Relaxed structures: amorphous SiO2/HfO2 with an oxide layer of 75% Ba and 25% Pa

Each slab has the added oxide between SiO2 below and HfO2 above. Learned potentials melted, quenched and relaxed it. DFT then relaxed only its middle, for up to 12 steps.

A slab (Ba6Hf24O107Pa2Si24), relaxed in r2SCAN:
163
Lattice="10.5 0 0 0 10.5 0 0 0 30" pbc="T T F"
O 2.996 5.014 5.247
O 5.366 3.873 5.648
O 5.246 6.572 5.588
Si 4.455 5.193 5.95
O 0.257 4.085 6.212
O 7.318 8.254 6.183
Si 1.819 4.564 6.315
O 7.016 1.911 6.387
O 10.146 8.079 6.537
Si 5.887 7.631 6.673
O 3.101 0.407 6.768
O 2.465 3.141 6.836
Si 5.922 2.995 6.908
O 4.772 8.794 6.925
O 1.563 6.036 6.978
Si 8.675 8.676 7.02
O 8.685 10.321 7.069
Si 8.118 1.306 7.421
Si 0.922 7.451 7.417
O 2.119 8.527 7.354
Si 3.167 1.871 7.516
O 9.255 2.443 7.532
Si 3.418 9.474 7.501
O 4.248 5.209 7.608
O 4.739 2.2 7.664
Si 10.026 3.853 7.665
O 6.521 4.073 7.999
O 6.17 6.789 8.046
O 9.201 5.213 8.065
O 8.483 7.932 8.446
Si 5.619 5.339 8.518
O 7.323 1.287 8.835
O 0.644 3.569 8.819
O 0.328 7.123 8.911
O 2.486 1.594 8.972
Si 9.276 6.598 8.964
O 3.622 9.763 9.104
Si 2.68 0.327 9.919
O 5.126 5.193 10.059
O 1.177 10.271 10.227
Si 7.923 1.766 10.322
Si 1.179 3.65 10.343
O 2.793 3.954 10.382
O 8.346 3.23 10.506
O 8.913 6.461 10.512
O 9.152 0.618 10.588
Si 0.172 0.779 11.098
O 0.823 2.252 11.072
O 0.489 4.894 11.093
Si 4.166 4.402 11.188
Ba 2.617 7.336 11.179
O 3.419 0.598 11.296
O 6.785 1.2 11.466
Si 9.962 5.992 11.712
O 4.929 3.093 11.808
O 4.805 8.902 12.107
O 0.361 7.176 12.269
Ba 7.469 9.007 12.304
O 3.772 5.391 12.37
Si 5.822 1.955 12.528
Si 3.981 10.178 12.526
O 0.244 0.236 12.603
O 8.9 5.454 12.788
O 4.875 0.827 13.304
O 2.619 9.637 13.304
O 6.557 2.569 13.842
Si 1.185 10.3 13.832
O 9.185 2.974 14.246
Si 8.569 5.828 14.312
O 1.374 3.941 14.455
O 8.111 7.353 14.47
O 0.332 9.195 14.608
O 7.677 10.04 14.564
O 1.605 1.02 14.774
Si 7.68 3.229 14.817
O 7.318 4.849 14.771
Ba 3.777 4.007 14.887
Si 10.441 3.711 15.046
Ba 1.574 6.994 15.119
O 9.834 5.25 15.197
Hf 9.011 9.072 15.641
Ba 6.019 0.503 16.329
O 7.499 2.717 16.326
O 10.438 2.929 16.503
O 3.907 6.245 16.48
O 9.679 7.366 16.502
Pa 1.38 1.138 16.927
Ba 6.488 6.7 16.949
O 10.044 10.341 16.913
O 2.953 2.702 17.08
O 2.758 10.002 17.153
O 7.711 9.174 17.286
O 1.423 6.35 17.577
O 8.347 5.113 17.806
Hf 10.04 6.402 18.12
Pa 8.754 3.153 18.342
Hf 3.298 6.407 18.359
O 7.593 1.232 18.568
O 4.936 4.716 18.643
O 4.822 8.229 18.666
O 4.845 1.192 18.764
O 10.187 1.353 18.818
O 10.473 4.423 18.825
Hf 8.836 10.056 18.753
O 2.263 1.189 18.977
O 9.919 8.258 18.992
Hf 3.467 2.988 19.093
Hf 3.333 9.824 19.149
O 2.341 8.001 19.341
O 2.558 4.848 19.4
O 7.184 3.257 19.926
O 6.975 6.555 19.857
O 7.131 9.798 20.041
Hf 6.206 1.257 20.157
Hf 5.922 4.883 20.339
Hf 5.894 8.168 20.375
Hf 0.801 1.262 20.521
Hf 0.718 8.369 20.519
O 2.035 2.848 20.637
Hf 0.909 4.516 20.581
O 1.875 10.024 20.639
O 4.776 2.955 20.75
O 0.102 6.417 20.734
O 4.589 6.477 20.824
O 4.655 9.958 20.775
O 9.846 10.049 20.765
O 9.957 2.976 20.85
O 2.797 1.235 22.414
O 8.048 1.235 22.403
O 2.799 4.713 22.412
O 8.049 4.712 22.404
O 2.811 8.223 22.409
O 8.062 8.223 22.399
O 0.079 1.226 22.609
O 5.326 1.225 22.608
O 0.079 4.719 22.61
O 5.327 4.719 22.608
O 0.089 8.222 22.6
O 5.337 8.223 22.597
Hf 4.21 2.972 22.9
Hf 9.462 2.971 22.893
Hf 4.223 6.471 22.891
Hf 9.475 6.47 22.886
Hf 4.222 9.973 22.892
Hf 9.475 9.972 22.884
Hf 1.552 1.223 24
Hf 6.805 1.224 23.992
Hf 1.554 4.718 23.999
Hf 6.805 4.718 23.992
Hf 1.56 8.221 23.993
Hf 6.812 8.222 23.985
O 0.404 2.971 24.423
O 2.848 2.974 24.381
O 5.657 2.973 24.421
O 8.099 2.973 24.372
O 0.415 6.475 24.417
O 2.856 6.471 24.363
O 5.667 6.476 24.413
O 8.107 6.471 24.355
O 0.414 9.969 24.416
O 2.856 9.974 24.365
O 5.668 9.97 24.415
O 8.107 9.975 24.354

A slab (Ba6Hf24O107Pa2Si24), relaxed in r2SCAN:
163
Lattice="10.5 0 0 0 10.5 0 0 0 30" pbc="T T F"
O 10.183 8.895 5.288
O 0.717 1.18 5.511
O 10.373 3.712 5.637
O 9.416 6.224 5.559
O 7.665 4.291 5.909
O 4.187 0.811 6.006
Si 0.645 10.102 5.983
O 5.076 3.48 6.051
Si 9.2 7.764 6.054
O 7.568 8.087 6.108
O 2.205 9.547 6.139
O 2.51 2.918 6.188
Si 9.216 4.729 6.213
Si 0.905 2.618 6.314
O 4.89 8.663 6.461
Si 3.995 2.358 6.58
O 5.842 6.102 6.618
Si 6.223 4.49 6.656
Si 3.746 9.859 6.679
Si 6.169 7.696 6.917
O 10.27 10.38 7.316
O 9.73 7.758 7.589
O 9.373 4.705 7.843
O 0.59 2.769 7.934
O 4.166 2.169 8.2
O 6.368 3.982 8.184
Si 9.988 9.17 8.33
O 3.679 10.112 8.299
O 6.127 0.39 8.481
O 6.428 7.874 8.54
Si 10.389 3.931 8.855
Si 4.596 0.791 8.962
O 0.977 9.071 8.95
O 8.571 9.499 9.007
O 0.983 5.028 9.368
Si 7.176 10.089 9.624
Si 6.04 4.411 9.725
Si 6.98 7.328 9.937
O 9.67 3.327 10.165
O 4.574 3.945 10.221
O 6.056 5.998 10.176
O 8.477 6.835 10.204
O 2.12 7.238 10.435
O 4.551 0.862 10.532
Si 1.177 8.601 10.532
O 7.078 3.527 10.556
O 6.632 8.804 10.646
O 7.589 0.669 10.748
Si 1.48 5.777 10.717
Si 8.506 3.64 11.273
O 10.293 8.243 11.273
O 1.922 9.801 11.38
O 2.481 4.774 11.491
Si 3.887 4.029 11.675
Si 9.248 6.691 11.689
O 0.29 5.936 11.801
O 8.658 5.022 12.022
Si 4.573 1.279 12.08
O 3.557 2.53 12.244
Si 7.564 1.13 12.297
O 8.583 2.413 12.373
O 6.038 1.642 12.612
O 4.865 4.734 12.761
O 4.059 10.459 12.846
O 8.517 7.36 12.941
Si 2.54 9.834 12.899
Ba 5.238 7.79 13.124
O 7.905 0.007 13.395
O 2.615 8.392 13.519
Ba 0.542 3.984 13.742
O 1.699 0.442 13.841
Ba 10.415 8.32 14.232
O 2.768 4.91 14.301
Si 4.361 4.772 14.361
O 5.045 6.085 14.994
O 4.733 3.479 15.287
Hf 7.27 10.137 15.283
Si 1.996 0.958 15.373
O 10.443 5.916 15.492
O 5.62 9.109 15.512
O 3.559 0.679 15.8
O 1.955 2.567 15.78
O 8.55 8.947 16.061
O 7.209 1.328 16.177
O 0.795 0.457 16.334
O 9.717 3.01 16.516
Ba 2.687 6.105 16.588
O 2.2 8.591 16.6
Ba 6.773 6.874 16.779
Hf 4.028 2.557 16.864
O 7.813 4.485 17.015
Hf 9.751 5.051 17.035
Pa 3.89 9.407 17.295
Hf 7.865 2.566 17.529
Hf 0.683 2.168 17.595
O 0.963 4.316 17.913
O 4.577 7.599 17.855
O 5.711 2.517 18.027
Ba 10.378 9.093 18.02
O 2.651 1.446 18.191
O 3.592 4.039 18.154
O 9.475 1.162 18.353
O 9.413 6.514 18.385
O 5.481 10.284 18.417
O 5.984 5.241 18.938
O 2.337 6.372 19.311
O 2.426 9.534 19.315
O 7.889 2.842 19.628
O 0.786 2.563 19.723
Hf 2.042 4.381 19.667
O 7.044 8.193 19.759
Pa 5.345 3.581 19.852
Hf 2.38 1.008 20.207
Hf 5.906 9.809 20.244
Hf 5.864 6.726 20.339
Hf 9.282 1.548 20.356
O 3.398 2.893 20.387
Hf 9.527 6.502 20.378
Hf 2.383 7.895 20.49
O 0.338 7.982 20.458
O 4.486 8.206 20.652
O 7.696 0.265 20.796
O 0.457 5.189 20.814
O 0.527 0.335 20.856
O 4.199 0.335 20.889
O 4.302 5.272 20.855
O 7.643 5.719 20.906
O 2.376 1.542 22.488
O 5.875 1.54 22.488
O 9.381 1.544 22.489
O 2.374 6.792 22.486
O 5.878 6.789 22.484
O 9.386 6.794 22.487
O 2.372 4.264 22.684
O 5.874 4.262 22.681
O 9.376 4.265 22.681
O 2.377 9.515 22.687
O 5.875 9.512 22.681
O 9.378 9.515 22.686
Hf 0.627 0.13 22.974
Hf 4.125 0.128 22.973
Hf 7.625 0.127 22.973
Hf 0.625 5.382 22.97
Hf 4.123 5.377 22.966
Hf 7.624 5.377 22.968
Hf 2.372 2.792 24.073
Hf 5.872 2.791 24.073
Hf 9.375 2.794 24.073
Hf 2.376 8.041 24.073
Hf 5.875 8.038 24.071
Hf 9.378 8.043 24.075
O 0.625 1.5 24.446
O 4.123 1.495 24.446
O 7.621 1.496 24.444
O 0.625 6.748 24.447
O 4.127 6.743 24.44
O 7.626 6.745 24.44
O 0.621 3.942 24.5
O 4.124 3.937 24.494
O 7.623 3.938 24.495
O 0.627 9.191 24.503
O 4.127 9.185 24.498
O 7.624 9.187 24.499

A slab (Ba6Hf24O107Pa2Si24), relaxed in r2SCAN:
163
Lattice="10.5 0 0 0 10.5 0 0 0 30" pbc="T T F"
O 1.71 0.561 5.289
O 2.025 3.406 5.416
O 8.828 3.955 5.728
O 2.77 6.049 5.679
O 9.518 6.581 5.669
O 4.935 7.755 5.792
O 2.35 8.626 5.797
O 10.242 9.147 5.763
Si 1.447 2 6.01
O 10.325 1.927 6.133
Si 1.227 9.735 6.132
O 7.623 1.511 6.237
Si 3.375 7.465 6.247
O 7.717 8.217 6.343
Si 2.111 4.739 6.393
Si 8.882 2.516 6.505
Si 9.522 5.212 6.511
Si 9.323 7.994 6.451
Si 6.15 8.318 6.763
O 0.576 4.932 6.891
O 5.924 9.937 6.856
Si 6.875 0.625 7.404
O 2.175 1.933 7.467
O 3.033 4.495 7.688
O 1.116 10.161 7.722
O 8.635 5.38 7.879
O 3.365 7.484 7.872
O 9.944 7.774 7.957
O 8.842 2.826 8.102
O 5.944 7.46 8.143
O 8.086 10.448 8.249
O 5.98 1.523 8.396
Si 1.67 0.915 8.619
Si 8.258 4.146 8.854
Si 4.543 7.228 8.962
O 6.67 3.954 9.077
Si 3.394 4.588 9.237
O 0.645 1.798 9.528
Si 5.7 2.699 9.504
O 4.124 3.185 9.526
Si 10.445 8.015 9.454
O 2.696 0.06 9.584
O 4.471 5.761 9.583
Si 8.478 10.299 9.824
O 1.622 7.955 9.913
O 2.034 5.051 10.045
O 9.867 9.401 9.993
O 4.208 8.329 10.115
O 9.227 3.87 10.174
O 10.263 6.614 10.284
O 8.733 1.275 10.381
Si 9.918 2.377 10.526
Si 2.838 9.192 10.477
O 7.326 9.504 10.581
Si 1.302 6.327 10.789
O 5.979 2.299 11.015
O 10.428 2.398 12.04
O 2.579 9.296 12.002
Si 7.304 9.276 12.235
O 1.615 6.291 12.317
Si 5.682 2.989 12.504
O 4.783 4.307 12.54
O 7.318 7.749 12.619
O 5.776 9.858 12.597
O 8.508 10.246 12.794
Ba 4.923 7.027 12.937
Ba 1.909 3.579 13.115
O 4.766 1.814 13.249
O 7.18 3.005 13.166
Ba 0.66 8.83 13.715
Si 5.372 0.387 13.78
Pa 8.673 1.653 13.987
O 6.74 0.702 14.584
O 10.304 3.174 14.719
O 4.249 10.342 14.79
O 9.816 0.32 15.243
O 5.221 7.89 15.327
O 2.635 8.385 15.433
Si 4.102 8.982 15.769
O 9.707 8.274 15.899
O 8.176 2.399 15.967
Si 9.685 9.771 16.563
Pa 9.76 3.493 16.784
Ba 7.232 7.423 16.841
Ba 5.926 1.521 16.927
Ba 1.273 7.268 17.243
O 4.448 9.608 17.247
O 0.911 4.585 17.317
O 8.235 4.834 17.337
O 8.252 9.985 17.341
O 0.562 9.965 17.411
O 9.737 3.268 18.989
O 6.11 3.327 19.067
O 2.626 8.562 19.112
O 6.325 8.566 19.105
O 2.743 0.575 19.236
O 6.207 0.58 19.207
O 2.844 3.36 19.206
O 2.762 5.863 19.219
O 6.202 5.86 19.191
O 9.709 8.536 19.175
O 9.8 5.793 19.338
O 9.704 0.608 19.375
Hf 7.935 4.633 19.438
Hf 4.415 9.726 19.358
Hf 1.069 4.555 19.52
Hf 8.021 9.811 19.509
Hf 0.951 9.883 19.483
Hf 4.485 4.532 19.684
Hf 2.76 1.923 20.734
Hf 6.216 1.935 20.736
Hf 2.702 7.249 20.747
Hf 6.257 7.253 20.724
Hf 9.71 1.989 20.77
O 7.967 3.124 20.831
Hf 9.735 7.233 20.758
O 0.961 3.1 20.904
O 4.475 8.341 20.855
O 0.969 8.375 20.972
O 7.986 8.374 21.008
O 4.49 0.568 21.139
O 4.517 3.117 21.093
O 7.94 5.837 21.144
O 1.011 0.609 21.195
O 7.921 0.603 21.196
O 1.058 5.821 21.19
O 4.497 5.839 21.219
O 2.731 1.732 22.87
O 6.231 1.739 22.875
O 9.725 1.736 22.864
O 2.739 6.98 22.865
O 6.246 6.987 22.869
O 9.73 6.982 22.86
O 2.736 4.453 23.066
O 6.235 4.46 23.072
O 9.735 4.453 23.061
O 2.738 9.705 23.057
O 6.236 9.709 23.064
O 9.732 9.708 23.054
Hf 0.984 0.32 23.343
Hf 7.984 0.327 23.349
Hf 0.985 5.566 23.347
Hf 4.486 0.323 23.355
Hf 4.486 5.571 23.354
Hf 7.988 5.575 23.351
Hf 2.737 8.234 24.448
Hf 9.736 8.236 24.444
Hf 2.732 2.982 24.457
Hf 6.233 2.989 24.462
Hf 9.731 2.983 24.453
Hf 6.241 8.237 24.454
O 0.976 1.686 24.818
O 4.479 1.689 24.831
O 7.984 1.694 24.827
O 0.985 6.939 24.813
O 4.491 6.94 24.824
O 7.995 6.943 24.826
O 0.983 4.13 24.881
O 4.48 4.132 24.886
O 7.985 4.137 24.882
O 0.987 9.38 24.868
O 4.486 9.38 24.878
O 7.989 9.387 24.875

A slab (Ba6Hf24O107Pa2Si24), relaxed in r2SCAN:
163
Lattice="10.5 0 0 0 10.5 0 0 0 30" pbc="T T F"
O 8.546 9.016 5.269
O 9.991 1.163 5.465
O 8.214 6.169 5.498
O 1.482 3.083 5.894
O 9.409 3.753 5.911
Si 7.879 7.685 6.032
Si 9.007 10.452 6.02
O 6.736 4.058 6.094
O 7.59 0.715 6.237
O 2.165 5.665 6.177
O 6.249 7.796 6.187
Si 10.462 2.546 6.255
Si 8.198 4.75 6.341
O 4.088 3.887 6.515
O 3.49 7.952 6.481
Si 2.477 4.132 6.662
O 5.176 10.099 6.703
Si 4.969 8.501 6.925
Si 5.566 3.624 7.143
Si 2.273 7.023 7.076
O 0.841 7.789 7.125
Si 6.334 0.602 7.255
O 9.816 9.944 7.345
O 5.664 2.043 7.455
O 8.616 7.689 7.47
O 10.492 2.224 7.837
Si 10.016 8.405 7.846
O 8.33 4.993 7.958
O 2.137 4.033 8.247
O 5.89 4.426 8.542
O 4.992 8.235 8.514
O 6.987 0.029 8.62
O 2.608 6.528 8.601
O 2.639 0.69 8.96
Si 7.31 4.896 9.222
Si 3.693 7.586 9.335
Si 0.1 1.788 9.362
O 10.293 8.146 9.428
O 2.751 8.817 9.723
O 0.404 0.257 9.81
Si 2.255 3.76 9.809
O 5.064 0.879 10.011
O 7.362 6.254 10.013
Si 3.577 1.37 10.072
O 9.205 2.031 10.089
Si 6.457 0.152 10.161
O 1.049 2.774 10.217
O 3.629 2.975 10.155
Si 1.907 10.131 10.194
O 7.408 3.775 10.413
O 4.278 6.775 10.591
O 2.141 4.971 10.839
Si 10.443 8.117 11.042
Si 8.098 2.551 11.121
O 6.29 9.315 11.064
O 7.271 1.123 11.2
O 2.756 0.611 11.316
O 1.132 9.187 11.491
O 0.334 6.618 11.631
O 9.137 8.524 11.84
Si 1.513 5.638 12.147
Si 4.255 6.826 12.186
Ba 7.894 6.245 12.295
Ba 9.699 0.355 12.525
O 8.509 2.837 12.636
O 4.411 8.397 12.643
Si 5.709 9.393 12.591
O 2.754 6.477 12.816
O 5.343 5.964 12.945
O 5.193 0.279 13.148
O 0.966 4.608 13.278
O 6.872 8.749 13.573
Ba 2.717 10.205 13.757
Ba 6.553 2.027 14.384
O 0.422 1.568 14.777
O 4.561 3.303 15.046
Hf 0.676 3.57 14.951
O 8.633 10.149 14.987
Si 7.336 9.159 15.088
Ba 4.213 5.828 15.215
O 3.354 8.449 15.631
O 7.764 7.789 15.844
O 6.159 9.933 15.871
O 2.223 3.963 16.047
O 3.461 0.688 16.108
O 10.019 4.661 16.08
O 8.537 2.329 16.354
Pa 9.845 0.637 16.621
Hf 3.738 2.557 16.597
O 7.042 5.398 16.571
Si 6.987 6.974 17.038
Pa 4.33 9.363 17.043
O 5.44 7.409 17.076
Hf 8.453 4.188 17.223
O 5.578 2.311 17.34
O 0.524 9.556 17.334
O 0.691 1.966 17.493
Ba 1.327 5.202 18.317
O 7.723 7.213 18.436
O 8.357 0.345 18.491
O 2.889 7.477 18.626
O 3.042 3.091 18.669
O 5.449 10.246 18.663
Hf 6.555 1.482 18.774
O 7.686 3.174 18.821
O 2.841 10.431 18.834
O 9.378 5.02 18.867
Hf 1.406 8.823 19.11
Hf 1.536 1.669 19.322
O 0.048 7.476 19.616
O 0.383 0.017 19.936
O 5.015 5.26 19.93
O 0.243 2.958 20.048
Hf 8.719 6.9 20.085
O 5.236 1.813 20.272
Hf 4.037 3.615 20.409
Hf 8.904 3.554 20.373
Hf 3.957 6.939 20.364
Hf 4.174 10.346 20.422
Hf 8.979 10.434 20.384
O 5.052 8.557 20.538
O 8.015 1.653 20.847
O 2.649 5.178 20.846
O 8.099 8.72 20.814
O 2.741 1.695 20.929
O 2.522 8.784 20.884
O 7.954 5.243 20.957
O 3.854 3.463 22.523
O 9.104 3.464 22.53
O 3.856 6.961 22.521
O 9.107 6.96 22.528
O 3.855 10.459 22.521
O 9.107 10.461 22.53
O 1.326 3.465 22.718
O 6.579 3.467 22.721
O 1.329 6.965 22.72
O 6.58 6.967 22.722
O 1.328 10.466 22.721
O 6.58 10.468 22.72
Hf 2.442 1.716 23.005
Hf 7.694 1.717 23.012
Hf 2.443 5.215 23.006
Hf 7.694 5.216 23.014
Hf 2.444 8.715 23.006
Hf 7.695 8.716 23.013
Hf 5.107 3.465 24.107
Hf 10.36 3.465 24.112
Hf 5.107 6.965 24.108
Hf 10.359 6.965 24.112
Hf 5.107 10.464 24.106
Hf 10.36 10.465 24.113
O 1.005 1.716 24.534
O 3.812 1.714 24.476
O 6.253 1.716 24.534
O 9.064 1.717 24.485
O 1.007 5.214 24.532
O 3.814 5.217 24.477
O 6.254 5.215 24.535
O 9.065 5.217 24.488
O 1.006 8.716 24.532
O 3.814 8.713 24.479
O 6.254 8.718 24.534
O 9.066 8.713 24.487

A slab (Ba6Hf24O107Pa2Si24), relaxed in r2SCAN:
163
Lattice="10.5 0 0 0 10.5 0 0 0 30" pbc="T T F"
O 1.194 2.421 5.254
O 9.444 0.815 5.613
O 1.853 4.984 5.636
O 3.773 2.955 5.679
O 1.628 7.661 5.731
O 5.391 8.342 5.888
O 7.312 9.922 5.912
O 5.031 0.62 6.028
Si 2.246 3.444 5.971
O 3.962 6.274 5.958
O 1.341 10.381 6.032
Si 0.433 1.247 6.075
O 9.752 8.802 6.202
Si 2.404 6.354 6.326
O 6.418 5.698 6.459
Si 0.856 8.887 6.47
Si 5.823 9.786 6.501
Si 8.786 10.09 6.465
Si 4.861 2.137 6.586
O 6.269 3.005 6.598
Si 5.295 6.881 6.601
Si 6.443 4.4 7.451
O 0.125 1.775 7.579
O 2.088 3.343 7.57
O 2.34 6.485 7.955
O 4.353 1.982 8.137
O 1.108 8.76 8.067
O 5.719 9.681 8.13
O 8.699 10.322 8.08
O 5.27 7.155 8.203
O 5.158 4.375 8.446
O 7.704 4.504 8.482
Si 0.986 2.712 8.559
Si 1.553 7.498 8.969
Si 5.941 8.342 9.059
O 0.121 3.906 9.206
Si 4.47 3.154 9.256
O 7.532 8.462 9.396
O 0.359 6.617 9.592
Si 8.191 9.955 9.572
O 1.532 1.734 9.74
O 3.153 3.873 9.906
O 7.203 0.628 10.116
Si 7.662 4.66 10.117
O 2.532 8.044 10.11
Si 0.043 5.165 10.207
O 5.25 2.473 10.503
O 6.457 5.654 10.483
O 5.258 8.282 10.516
O 9.346 9.776 10.698
O 7.687 3.173 10.782
O 9.041 5.271 10.754
Si 6.697 1.875 11.048
Si 1.811 1.275 11.267
O 2.779 10.469 11.323
Si 2.586 4.093 11.406
O 1.096 4.808 11.416
Si 2.482 8.86 11.52
O 0.417 0.889 12.017
O 2.437 2.579 12.049
Pa 5.234 6.682 11.951
O 0.907 8.78 11.99
Si 10.221 9.895 12.044
O 3.528 5.029 12.275
O 6.671 1.608 12.609
O 3.4 8.05 12.551
O 6.202 5.234 13.033
O 9.415 9.732 13.435
O 6.309 7.669 13.553
Ba 8.712 3.255 13.751
Ba 4.808 3.094 13.968
Ba 1.884 6.534 14.182
Si 6.378 6.297 14.524
O 7.883 5.586 14.705
O 4.729 5.94 14.792
O 0.961 8.785 14.979
Si 9.983 9.373 14.984
Ba 6.826 9.989 15.284
O 7.112 2.398 15.375
O 3.225 1.812 15.577
O 8.927 8.315 15.642
O 9.779 0.246 15.851
O 0.144 3.101 16.122
O 10.475 6.016 16.207
O 6.44 6.912 16.152
O 2.611 5.449 16.449
Hf 8.515 6.39 16.503
O 4.982 3.802 16.634
Hf 4.596 5.903 16.865
O 5.297 0.537 17.151
Hf 6.916 3.167 17.154
Hf 10.041 1.675 17.315
Hf 0.977 4.597 17.293
O 8.242 4.553 17.325
Pa 3.694 1.961 17.436
Ba 1.024 8.188 17.493
O 3.816 7.667 17.678
O 8.068 1.638 17.975
O 1.188 0.977 18.232
O 7.637 9.507 18.174
O 2.449 3.47 18.274
O 8.819 6.88 18.506
O 5.732 5.663 18.559
O 5.721 2.494 18.77
O 10.43 3.181 18.817
Hf 6.418 0.421 18.863
O 1.184 5.854 18.945
Si 3.98 8.373 19.145
O 2.575 9.174 19.408
O 5.268 9.284 19.358
Hf 8.136 8.29 19.562
O 3.499 1.747 19.839
O 9.921 9.108 19.784
Hf 1.518 2.322 19.859
O 3.961 7.104 20.227
Ba 9.23 4.811 20.419
Hf 2.344 5.734 20.529
Hf 5.601 5.824 20.485
O 4.017 4.477 20.638
Hf 5.118 2.611 20.711
Hf 1.069 9.35 20.723
O 6.39 0.955 20.835
O 6.996 7.296 20.947
O 1.279 0.758 21.139
O 1.367 4.038 21.078
O 6.614 4.114 21.068
O 1.432 7.44 21.199
O 0.041 2.353 22.77
O 5.291 2.352 22.771
O 0.04 5.855 22.768
O 5.29 5.855 22.77
O 0.04 9.356 22.768
O 5.29 9.353 22.769
O 2.569 2.346 22.966
O 7.819 2.348 22.966
O 2.568 5.845 22.965
O 7.819 5.846 22.968
O 2.568 9.346 22.965
O 7.818 9.346 22.965
Hf 1.455 0.597 23.254
Hf 6.705 0.596 23.253
Hf 1.456 4.096 23.254
Hf 6.706 4.098 23.255
Hf 1.456 7.597 23.252
Hf 6.706 7.596 23.254
Hf 4.041 2.345 24.356
Hf 9.292 2.347 24.355
Hf 4.041 5.846 24.355
Hf 9.292 5.846 24.354
Hf 4.042 9.345 24.354
Hf 9.292 9.346 24.354
O 0.087 0.601 24.727
O 5.337 0.598 24.726
O 0.087 4.102 24.724
O 5.336 4.101 24.727
O 0.087 7.601 24.724
O 5.337 7.601 24.727
O 2.896 0.595 24.78
O 8.146 0.596 24.778
O 2.896 4.095 24.78
O 8.146 4.096 24.782
O 2.896 7.595 24.778
O 8.147 7.596 24.779

A slab (Ba6Hf24O107Pa2Si24), relaxed in r2SCAN:
163
Lattice="10.5 0 0 0 10.5 0 0 0 30" pbc="T T F"
O 4.05 3.231 5.384
O 6.595 4.036 5.456
O 1.349 4.02 5.636
O 7.47 6.649 5.647
O 6.12 1.372 5.793
O 5.039 7.69 5.802
O 3.249 5.728 5.867
Si 5.555 2.891 5.968
O 6.96 9.418 6.004
Si 2.902 4.169 6.116
O 9.084 4.483 6.055
Si 7.578 5.099 6.221
Si 6.583 7.89 6.283
O 8.576 0.774 6.475
Si 0.034 3.964 6.621
Si 3.808 7.034 6.631
Si 7.029 0.372 6.729
O 2.605 8.134 6.74
O 0.008 2.388 7.008
O 0.534 10.145 6.973
Si 9.966 0.881 7.285
O 5.448 2.96 7.575
Si 1.488 8.949 7.626
O 2.979 3.756 7.708
O 0.316 5.029 7.812
O 6.995 5.216 7.756
O 6.71 7.757 7.908
O 4.504 6.445 8.005
O 0.514 7.755 8.182
O 6.599 0.377 8.354
Si 4.164 3.02 8.532
Si 6.077 6.374 8.475
O 2.411 9.719 8.712
O 9.461 0.794 8.815
Si 0.559 6.25 8.823
O 3.743 1.508 8.94
Si 2.613 0.561 9.592
O 1.849 5.939 9.749
O 9.726 6.365 9.749
O 1.284 1.435 9.808
Si 6.315 10.479 9.881
O 4.532 3.603 10.01
O 6.342 6.164 10.07
O 5.059 9.428 10.089
Si 10.185 1.213 10.239
O 7.607 9.744 10.438
O 6.058 1.398 10.644
O 2.692 8.146 10.819
O 3.086 0.151 11.107
O 9.812 2.507 11.066
Si 5.444 2.805 11.17
Si 2.127 6.684 11.182
Si 3.873 9.21 11.193
O 10.053 10.384 11.175
Si 9.551 6.751 11.294
O 6.728 3.82 11.379
Si 6.875 5.442 11.44
Si 8.632 9.73 11.706
O 8.47 5.643 11.841
O 8.979 8.134 11.797
O 0.603 6.617 11.916
Ba 2.108 3.167 12.109
O 3.16 5.962 12.137
O 4.644 2.571 12.516
O 6.019 5.994 12.692
O 4.418 8.828 12.655
O 7.992 0.01 12.922
Ba 8.461 2.408 13.233
Pa 4.497 6.874 13.86
O 0.275 3.304 14.122
O 2.279 1.583 14.232
Ba 4.602 0.574 14.399
O 2.793 5.371 14.594
Ba 0.172 5.979 14.585
O 9.434 8.508 14.637
O 6.496 7.99 14.983
Si 1.084 2.245 15.063
O 3.735 8.222 15.276
Si 8.072 8.149 15.382
O 4.938 5.99 15.829
O 0.108 1.249 15.923
O 8.601 6.695 16.03
O 7.273 4.219 16.274
O 1.646 3.055 16.411
O 4.643 3.162 16.45
O 6.878 1.229 16.459
Pa 3.186 4.705 16.511
O 7.993 9.227 16.69
Hf 4.952 7.764 16.899
Ba 0.228 9.223 16.89
O 1.345 5.766 17.037
O 5.42 9.71 17.163
Si 6.935 10.32 17.279
Hf 6.356 2.91 17.429
Hf 7.949 5.609 17.515
Hf 0.396 2.021 17.881
O 6.394 6.721 18.029
O 3.573 7.115 18.14
O 9.459 0.694 18.162
O 1.799 0.68 18.417
O 10.293 3.906 18.546
O 2.83 4.178 18.678
O 7.7 3.956 18.754
O 7.138 0.139 18.854
O 8.754 7.007 18.949
Hf 1.196 5.383 19.066
O 5.258 2.899 19.209
O 1.181 7.371 19.43
O 5.201 8.381 20.01
Ba 4.963 0.412 20.135
Hf 8.804 0.36 20.061
Hf 6.712 7.097 20.058
O 10.473 1.832 20.17
Hf 3.457 7.393 20.156
O 10.436 9.573 20.249
Hf 1.501 0.463 20.343
Hf 9.01 3.846 20.29
Hf 4.054 3.996 20.305
O 5.055 5.784 20.279
Hf 9.907 7.535 20.463
O 10.334 5.463 20.584
O 2.776 2.061 20.831
O 7.946 2.078 20.827
O 2.572 5.553 20.778
O 7.963 8.826 20.782
O 2.662 9.238 20.791
O 7.77 5.528 20.895
O 3.938 0.328 22.464
O 9.187 0.329 22.457
O 3.935 3.824 22.465
O 9.185 3.826 22.46
O 3.933 7.322 22.458
O 9.182 7.324 22.453
O 1.402 7.325 22.648
O 6.653 7.324 22.647
O 1.408 0.327 22.658
O 6.655 0.324 22.655
O 1.405 3.825 22.659
O 6.654 3.823 22.657
Hf 2.522 2.077 22.949
Hf 7.771 2.074 22.942
Hf 2.519 5.577 22.942
Hf 7.769 5.575 22.936
Hf 2.519 9.074 22.94
Hf 7.769 9.074 22.934
Hf 5.184 0.322 24.049
Hf 10.432 0.324 24.045
Hf 5.183 3.823 24.05
Hf 10.43 3.825 24.048
Hf 5.182 7.322 24.043
Hf 10.43 7.324 24.04
O 3.885 2.077 24.428
O 9.133 2.077 24.419
O 3.883 5.578 24.42
O 9.132 5.58 24.416
O 3.885 9.073 24.415
O 9.134 9.076 24.41
O 1.076 2.075 24.472
O 6.328 2.071 24.468
O 1.075 5.578 24.466
O 6.327 5.575 24.464
O 1.077 9.072 24.465
O 6.328 9.07 24.465
